Relaxed structures: I-42d AgAlTe2(110) on I-42d SiO2(100)

2 cells of AgAlTe2(110) on 3 of SiO2(100), with [1-10] along [011]; the film is strained by +2.7% and −3.4% in the plane and +0.1% along its normal. The learned potential PET-MAD placed the film on the substrate, for up to three pairs of terminations. DFT then relaxed up to 6 Å on each side of the interface, with the rest of the substrate held and the rest of the film rigid, and the same atoms of each slab alone.

The interface (18 Ag, 18 Al, 96 O, 48 Si and 36 Te atoms), relaxed in r2SCAN+rVV10:
216
Lattice="4.8856 7.2981 0 -9.7713 7.2981 0 0 0 53.76" pbc="T T F"
O -0.798 0.757 7.155
O -5.683 8.055 7.155
O -0.798 8.055 7.155
O 1.068 2.741 7.829
O -3.818 10.04 7.829
O 1.068 10.04 7.829
Si -0.168 1.635 8.213
Si -5.054 8.933 8.213
Si -0.168 8.933 8.213
Si -2.716 3.279 8.793
Si 2.17 3.279 8.793
Si -2.716 10.577 8.793
O -1.26 2.753 8.942
O -6.145 10.051 8.942
O -1.26 10.051 8.942
O 0.542 1.015 9.591
O -3.023 4.591 9.612
O 1.863 4.591 9.612
O -4.343 8.313 9.591
O 0.542 8.313 9.591
O -3.023 11.889 9.612
O -6.028 6.358 10.27
O -1.142 6.358 10.27
O 3.744 6.358 10.27
Si -7.282 5.525 10.822
Si -2.396 5.525 10.822
Si 2.49 5.525 10.822
Si -9.73 7.345 10.777
Si -4.845 7.345 10.777
Si 0.041 7.345 10.777
O -8.48 6.47 11.312
O -3.594 6.47 11.312
O 1.292 6.47 11.312
O -0.528 0.913 12.018
O -1.917 4.554 12.01
O 2.968 4.554 12.01
O -5.414 8.211 12.018
O -0.528 8.211 12.018
O -1.917 11.852 12.01
O -3.664 2.737 12.716
O 1.221 2.737 12.716
O -3.664 10.035 12.716
Si 0 1.825 13.243
Si -2.443 3.649 13.243
Si 2.443 3.649 13.243
Si -4.886 9.123 13.243
Si 0 9.123 13.243
Si -2.443 10.947 13.243
O -1.221 2.737 13.771
O -6.107 10.035 13.771
O -1.221 10.035 13.771
O 0.527 0.912 14.465
O -2.97 4.561 14.465
O 1.916 4.561 14.465
O -4.358 8.21 14.465
O 0.527 8.21 14.465
O -2.97 11.859 14.465
O -6.107 6.386 15.159
O -1.221 6.386 15.159
O 3.664 6.386 15.159
Si 0 0 15.686
Si -7.328 5.474 15.686
Si -2.443 5.474 15.686
Si 2.443 5.474 15.686
Si -4.886 7.298 15.686
Si 0 7.298 15.686
O -8.55 6.386 16.213
O -3.664 6.386 16.213
O 1.221 6.386 16.213
O -0.527 0.912 16.907
O -1.916 4.561 16.907
O 2.97 4.561 16.907
O -5.413 8.21 16.907
O -0.527 8.21 16.907
O -1.916 11.859 16.907
O -3.664 2.737 17.602
O 1.221 2.737 17.602
O -3.664 10.035 17.602
Si 0 1.825 18.129
Si -2.443 3.649 18.129
Si 2.443 3.649 18.129
Si -4.886 9.123 18.129
Si 0 9.123 18.129
Si -2.443 10.947 18.129
O -1.221 2.737 18.656
O -6.107 10.035 18.656
O -1.221 10.035 18.656
O 0.527 0.912 19.35
O -2.97 4.561 19.35
O 1.916 4.561 19.35
O -4.358 8.21 19.35
O 0.527 8.21 19.35
O -2.97 11.859 19.35
O -6.107 6.386 20.045
O -1.221 6.386 20.045
O 3.664 6.386 20.045
Si 0 0 20.572
Si -7.328 5.474 20.572
Si -2.443 5.474 20.572
Si 2.443 5.474 20.572
Si -4.886 7.298 20.572
Si 0 7.298 20.572
O -3.667 6.379 21.103
O 1.229 6.387 21.099
O -3.667 13.677 21.083
O -1.9 4.505 21.718
O 2.958 4.481 21.717
O -5.41 8.233 21.782
O -0.489 8.18 21.819
O -1.999 11.822 21.804
O -0.389 0.915 21.872
O 1.534 9.71 22.526
O -3.371 9.647 22.57
O 1.51 2.523 22.829
Si -2.328 3.586 22.962
Si 0.169 9.014 23.034
Si -2.291 10.772 23
Si 0.1 1.808 23.14
Si -4.797 9.035 23.055
Si -7.139 10.968 23.069
O -0.973 2.936 23.506
O -0.888 10.134 23.451
O -5.779 10.238 23.511
O -2.981 4.504 24.091
O 2.154 4.784 24.129
O -4.655 8.037 24.298
O 0.464 8.063 24.312
O -2.842 11.453 24.335
O 0.178 0.948 24.519
O -1.731 6.735 24.932
O -6.669 6.464 25.07
Si -2.717 5.482 25.343
O -4.382 13.135 25.349
Si -2.838 12.6 25.438
Si -0.299 7.251 25.505
Si 2.113 5.453 25.594
Si -5.278 7.213 25.575
Si 4.597 7.192 25.622
O 3.035 6.817 25.665
O -4.175 6.018 25.759
O 0.613 5.969 25.896
O 2.52 4.298 26.623
O -2.013 4.7 26.557
O -2.728 12.056 26.949
Ag -0.189 8.711 27.506
Ag -5.601 8.478 27.608
Te -9.125 7.802 27.982
Te -2.636 7.665 28.112
Al -2.458 4.865 28.207
Te -6.195 11.197 28.247
Al -3.868 12.4 28.175
Te -4.814 3.933 28.349
Te -0.671 4.054 29.979
Al -0.896 1.44 30.071
Te 1.558 7.802 30.137
Ag 1.98 5.078 30.174
Te -5.742 7.767 30.443
Al -3.252 8.639 30.452
Te -3.476 11.275 30.511
Ag -5.791 5.03 30.664
Te 0.298 0.597 32.3
Ag -1.835 4.894 32.344
Te -1.973 7.683 32.508
Al 0.489 8.556 32.468
Al -6.976 8.629 32.575
Te -7.066 11.258 32.636
Te -4.417 3.894 32.722
Ag -4.622 12.517 32.758
Te -5.778 7.594 34.686
Te 1.55 7.594 34.686
Ag -0.783 1.342 34.792
Al -5.711 4.961 34.763
Al 1.617 4.961 34.763
Ag -3.226 8.64 34.792
Te -0.835 4.105 34.871
Te -3.278 11.403 34.871
Te -4.497 4.099 36.929
Te -6.94 11.397 36.929
Al -2.048 4.963 37.039
Ag -6.893 8.634 37.003
Ag 0.436 8.634 37.003
Al -4.49 12.261 37.039
Te -9.448 7.595 37.115
Te -2.12 7.595 37.115
Te -0.893 3.945 39.173
Te -3.335 11.243 39.173
Al -0.826 1.312 39.25
Ag -5.669 4.991 39.278
Ag 1.66 4.991 39.278
Al -3.268 8.61 39.25
Te -5.721 7.754 39.358
Te 1.608 7.754 39.358
Te -9.383 7.748 41.416
Te -2.055 7.748 41.416
Ag -2.007 4.985 41.49
Al -6.933 8.611 41.526
Al 0.395 8.611 41.526
Ag -4.45 12.283 41.49
Te -4.563 3.946 41.601
Te -7.005 11.244 41.601
Te -5.686 7.579 43.578
Te 1.643 7.579 43.578
Al -5.804 4.95 43.714
Al 1.524 4.95 43.714
Te -0.885 3.942 43.83
Te -3.327 11.24 43.83
Ag -0.52 0.99 44.032
Ag -2.963 8.288 44.032
Ag -7.448 8.86 45.237
Ag -0.12 8.86 45.237
Al -2.394 5.421 45.338
Al -4.837 12.72 45.338
Te -4.627 4.248 45.926
Te 2.701 4.248 45.926
Te -9.452 7.58 46.567
Te -2.124 7.58 46.567

The strained slab of I-42d AgAlTe2(110) alone (18 Ag, 18 Al and 36 Te atoms), relaxed in r2SCAN+rVV10:
72
Lattice="4.8856 7.2981 0 -9.7713 7.2981 0 0 0 33.6" pbc="T T F"
Te -4.557 4.136 7.265
Te -6.998 11.435 7.264
Te 0.128 0.362 7.911
Te -2.316 7.659 7.911
Ag -7.307 9.084 8.531
Ag 0.021 9.081 8.529
Al -2.684 5.162 8.577
Al -5.125 12.46 8.577
Ag -5.345 4.801 9.806
Ag 1.984 4.8 9.805
Te -0.812 4.03 9.996
Te -3.255 11.328 9.997
Al -0.917 1.382 10.068
Al -3.36 8.681 10.068
Te -5.755 7.648 10.238
Te 1.574 7.647 10.237
Te 0.307 0.478 12.234
Te -2.136 7.776 12.234
Ag -2.05 5.008 12.292
Al -6.993 8.579 12.35
Al 0.335 8.579 12.35
Ag -4.494 12.306 12.293
Te -4.617 3.928 12.391
Te -7.06 11.226 12.391
Te -5.837 7.589 14.476
Te 1.492 7.589 14.476
Ag -0.842 1.337 14.582
Al -5.77 4.956 14.553
Al 1.559 4.956 14.553
Ag -3.285 8.635 14.582
Te -0.894 4.1 14.662
Te -3.337 11.398 14.662
Te -4.556 4.094 16.719
Te -6.999 11.392 16.719
Al -2.106 4.958 16.829
Ag -6.951 8.629 16.793
Ag 0.377 8.629 16.793
Al -4.549 12.256 16.829
Te -9.507 7.59 16.904
Te -2.178 7.59 16.904
Al -0.884 1.307 19.04
Te -0.951 3.94 18.963
Al -3.327 8.605 19.04
Te -3.394 11.238 18.963
Ag -5.727 4.986 19.068
Ag 1.601 4.986 19.068
Te -5.779 7.749 19.148
Te 1.549 7.749 19.148
Te -9.442 7.743 21.206
Te -2.113 7.743 21.206
Ag -2.066 4.98 21.28
Al -6.992 8.607 21.316
Al 0.337 8.607 21.316
Ag -4.508 12.278 21.28
Te -4.621 3.941 21.391
Te -7.064 11.239 21.391
Te -5.744 7.574 23.368
Te 1.584 7.574 23.368
Al -5.863 4.945 23.504
Al 1.466 4.945 23.504
Te -0.943 3.937 23.62
Te -3.386 11.236 23.62
Ag -0.579 0.985 23.822
Ag -3.022 8.284 23.822
Ag -7.507 8.855 25.027
Ag -0.179 8.855 25.027
Al -2.453 5.417 25.128
Al -4.895 12.715 25.128
Te -4.686 4.243 25.716
Te 2.643 4.243 25.716
Te -9.511 7.575 26.357
Te -2.183 7.575 26.357
